Relaxed structures: I4/m Nb5Se4(110) on Fm-3m NaCl(100)

5 cells of Nb5Se4(110) on 8 of NaCl(100), with [1-13] along [01-3]; the film is strained by +1.9% and +0.3% in the plane and −0.8% along its normal. The learned potential PET-MAD placed the film on the substrate, for up to three pairs of terminations. DFT then relaxed up to 6 Å on each side of the interface, with the rest of the substrate held and the rest of the film rigid, and the same atoms of each slab alone.

The interface (56 Cl, 56 Na, 50 Nb and 40 Se atoms), relaxed in r2SCAN+rVV10:
202
Lattice="3.9255 7.8509 0 -11.7764 7.8509 0 0 0 44.8" pbc="T T F"
Cl -1.96 1.96 6.774
Cl -5.885 5.886 6.774
Cl -1.96 5.886 6.774
Cl 1.966 5.886 6.774
Cl -9.811 9.811 6.774
Cl -5.885 9.811 6.774
Cl -1.96 9.811 6.774
Cl -5.885 13.737 6.774
Na -3.922 3.924 6.88
Na 0.003 3.924 6.88
Na -11.773 7.85 6.88
Na -7.848 7.85 6.88
Na -3.922 7.85 6.88
Na 0.003 7.85 6.88
Na -7.848 11.775 6.88
Na -3.922 11.775 6.88
Na -1.952 1.968 9.588
Cl -3.923 3.925 9.619
Cl 0.002 3.925 9.619
Na -5.877 5.893 9.588
Na -1.952 5.893 9.588
Na 1.974 5.893 9.588
Cl -11.774 7.85 9.619
Cl -7.848 7.85 9.619
Cl -3.923 7.85 9.619
Cl 0.003 7.85 9.619
Na -9.803 9.819 9.588
Na -5.877 9.819 9.588
Na -1.952 9.819 9.588
Cl -7.848 11.776 9.619
Cl -3.923 11.776 9.619
Na -5.877 13.744 9.588
Na 0 0 12.386
Cl -1.963 1.963 12.386
Na -3.926 3.925 12.386
Na 0 3.925 12.386
Cl -5.888 5.888 12.386
Cl -1.963 5.888 12.386
Cl 1.963 5.888 12.386
Na -7.851 7.851 12.386
Na -3.925 7.851 12.386
Na 0 7.851 12.386
Cl -9.814 9.814 12.386
Cl -5.888 9.814 12.386
Cl -1.963 9.814 12.386
Na -7.851 11.776 12.386
Na -3.926 11.776 12.386
Cl -5.888 13.739 12.386
Cl 0 0 15.162
Na -1.963 1.963 15.162
Cl -3.926 3.925 15.162
Cl 0 3.925 15.162
Na -5.888 5.888 15.162
Na -1.963 5.888 15.162
Na 1.963 5.888 15.162
Cl -7.851 7.851 15.162
Cl -3.925 7.851 15.162
Cl 0 7.851 15.162
Na -9.814 9.814 15.162
Na -5.888 9.814 15.162
Na -1.963 9.814 15.162
Cl -7.851 11.776 15.162
Cl -3.926 11.776 15.162
Na -5.888 13.739 15.162
Na 0 0 17.938
Cl -1.963 1.963 17.938
Na -3.926 3.925 17.938
Na 0 3.925 17.938
Cl -5.888 5.888 17.938
Cl -1.963 5.888 17.938
Cl 1.963 5.888 17.938
Na -7.851 7.851 17.938
Na -3.925 7.851 17.938
Na 0 7.851 17.938
Cl -9.814 9.814 17.938
Cl -5.888 9.814 17.938
Cl -1.963 9.814 17.938
Na -7.851 11.776 17.938
Na -3.926 11.776 17.938
Cl -5.888 13.739 17.938
Cl -0.008 0.016 20.693
Cl -0.04 3.924 20.712
Na -5.894 5.881 20.724
Na 1.968 5.877 20.722
Cl -3.936 7.856 20.69
Na -9.789 9.828 20.65
Na -1.95 9.817 20.651
Cl -7.817 11.801 20.733
Na -1.967 1.947 20.759
Cl -3.9 3.91 20.77
Na -1.976 5.878 20.769
Cl 0.007 7.831 20.76
Cl -7.833 7.856 20.784
Na -5.906 9.838 20.787
Cl -3.946 11.786 20.756
Na -5.888 13.767 20.776
Cl -1.911 9.706 23.301
Cl -9.787 9.851 23.288
Cl 1.955 5.938 23.446
Na -11.748 7.869 23.428
Na -3.944 7.881 23.377
Na 0.073 3.937 23.455
Cl -5.882 5.969 23.452
Na -3.808 11.841 23.546
Na -4.043 3.836 23.65
Na 0.028 7.807 23.623
Na -7.953 11.795 23.592
Cl -2.093 5.681 23.744
Cl -6.058 13.769 23.72
Na -7.872 7.907 23.752
Cl -5.811 10.007 23.843
Cl -1.76 1.899 23.977
Se 0.477 4.199 26.394
Se -9.764 8.738 26.41
Se -8.022 5.691 26.456
Se -0.941 7.383 26.479
Se -2.744 10.353 26.45
Nb -0.498 1.77 26.793
Nb -2.07 4.992 26.794
Nb -5.295 11.195 26.832
Nb -6.649 14.041 26.775
Se -4.638 5.462 26.928
Nb -3.533 7.82 26.896
Se -7.856 11.724 26.896
Se 2.581 7.117 27.116
Se -2.992 2.477 27.174
Se -6.074 8.659 27.176
Nb 0.51 6.066 28.348
Nb -8.182 7.639 28.337
Nb -9.857 10.731 28.281
Nb -6.599 4.45 28.367
Nb -1.136 9.304 28.363
Nb -0.783 3.554 28.813
Nb -10.967 8.157 28.801
Nb -2.235 6.681 28.881
Nb -3.916 9.79 28.855
Nb -5.402 12.963 28.867
Nb -6.724 10.46 29.124
Nb -8.209 13.399 29.11
Nb -3.603 4.177 29.151
Nb -5.042 7.119 29.152
Nb 1.988 8.797 29.18
Se 1.389 4.544 30.328
Se -0.143 7.736 30.345
Se -8.848 9.286 30.301
Se -7.218 6.155 30.359
Se -1.756 10.86 30.401
Nb 0.436 2.135 31.008
Nb -1.134 5.275 31.008
Nb -9.77 6.845 31.008
Nb -2.704 8.416 31.008
Nb -4.274 11.556 31.008
Se -2.179 2.8 31.146
Se -3.749 5.94 31.146
Se 3.317 7.51 31.146
Se -5.319 9.081 31.146
Se -6.889 12.221 31.146
Se -0.162 5.756 33.38
Se -8.798 7.326 33.38
Se -1.732 8.896 33.38
Se -10.368 10.467 33.38
Se -3.302 12.037 33.38
Nb -1.205 3.277 33.526
Nb -2.776 6.417 33.526
Nb -11.412 7.988 33.526
Nb -4.346 9.558 33.526
Nb -5.916 12.698 33.526
Se -3.712 3.986 34.127
Se -5.282 7.126 34.127
Se 1.784 8.697 34.127
Se -6.852 10.267 34.127
Se -8.422 13.407 34.127
Nb 1.236 4.494 35.287
Nb -7.4 6.064 35.287
Nb -0.334 7.634 35.287
Nb -8.97 9.204 35.287
Nb -1.905 10.775 35.287
Nb -0.027 1.903 35.693
Nb -1.598 5.043 35.693
Nb -3.168 8.184 35.693
Nb -4.738 11.324 35.693
Nb -6.308 14.464 35.693
Nb -2.812 2.472 36.152
Nb -4.382 5.613 36.152
Nb 2.684 7.183 36.152
Nb -5.952 8.753 36.152
Nb -7.522 11.893 36.152
Se -6.442 4.577 37.356
Se 0.624 6.147 37.356
Se -8.012 7.718 37.356
Se -0.946 9.288 37.356
Se -9.582 10.858 37.356
Nb -0.326 3.712 37.649
Nb -1.896 6.852 37.649
Nb -10.532 8.423 37.649
Nb -3.466 9.993 37.649
Nb -5.036 13.133 37.649
Se -1.31 1.257 38.076
Se -2.881 4.398 38.076
Se -4.451 7.538 38.076
Se -6.021 10.678 38.076
Se -7.591 13.819 38.076

The strained slab of I4/m Nb5Se4(110) alone (50 Nb and 40 Se atoms), relaxed in r2SCAN+rVV10:
90
Lattice="3.9255 7.8509 0 -11.7764 7.8509 0 0 0 25.6" pbc="T T F"
Se 0.421 4.134 6.931
Se -9.723 8.784 6.941
Se -2.764 10.34 6.94
Se -8.098 5.733 6.952
Se -1.003 7.302 6.961
Nb -0.455 1.673 7.42
Nb -2.132 4.927 7.405
Se -4.684 5.456 7.43
Nb -3.566 7.798 7.406
Nb -5.297 11.236 7.416
Nb -6.733 14.133 7.405
Se -7.842 11.767 7.46
Se -2.99 2.409 7.647
Se 2.499 7.085 7.608
Se -6.083 8.694 7.668
Nb -9.824 10.767 8.842
Nb -6.633 4.454 8.866
Nb 0.471 6.053 8.866
Nb -8.176 7.651 8.868
Nb -1.148 9.258 8.854
Nb -0.779 3.537 9.379
Nb -2.254 6.681 9.415
Nb -10.934 8.196 9.388
Nb -3.921 9.773 9.374
Nb -5.415 12.977 9.419
Nb -3.598 4.158 9.656
Nb -5.052 7.114 9.659
Nb 1.981 8.768 9.701
Nb -6.728 10.456 9.66
Nb -8.243 13.453 9.661
Se 1.372 4.557 10.874
Se -7.223 6.147 10.888
Se -0.158 7.73 10.874
Se -8.83 9.292 10.859
Se -1.777 10.844 10.883
Nb 0.428 2.133 11.547
Nb -1.142 5.274 11.547
Nb -9.778 6.844 11.547
Nb -2.712 8.414 11.547
Nb -4.283 11.554 11.547
Se -2.187 2.798 11.685
Se -3.757 5.939 11.685
Se 3.309 7.509 11.685
Se -5.327 9.079 11.685
Se -6.897 12.219 11.685
Se -0.17 5.754 13.919
Se -8.806 7.325 13.919
Se -1.74 8.895 13.919
Se -10.376 10.465 13.919
Se -3.31 12.035 13.919
Nb -1.214 3.275 14.065
Nb -2.784 6.416 14.065
Nb -11.42 7.986 14.065
Nb -4.354 9.556 14.065
Nb -5.924 12.696 14.065
Se -3.72 3.984 14.666
Se -5.29 7.125 14.666
Se 1.776 8.695 14.666
Se -6.86 10.265 14.666
Se -8.43 13.405 14.666
Nb 1.228 4.492 15.826
Nb -7.408 6.062 15.826
Nb -0.342 7.632 15.826
Nb -8.978 9.203 15.826
Nb -1.913 10.773 15.826
Nb -0.036 1.901 16.231
Nb -1.606 5.041 16.231
Nb -3.176 8.182 16.231
Nb -4.746 11.322 16.231
Nb -6.316 14.462 16.231
Nb -2.82 2.47 16.691
Nb -4.39 5.611 16.691
Nb 2.676 7.181 16.691
Nb -5.96 8.751 16.691
Nb -7.53 11.892 16.691
Se -6.45 4.575 17.895
Se 0.616 6.146 17.895
Se -8.02 7.716 17.895
Se -0.955 9.286 17.895
Se -9.591 10.856 17.895
Nb -0.334 3.71 18.188
Nb -1.904 6.851 18.188
Nb -10.54 8.421 18.188
Nb -3.474 9.991 18.188
Nb -5.044 13.131 18.188
Se -1.319 1.256 18.614
Se -2.889 4.396 18.614
Se -4.459 7.536 18.614
Se -6.029 10.677 18.614
Se -7.599 13.817 18.614
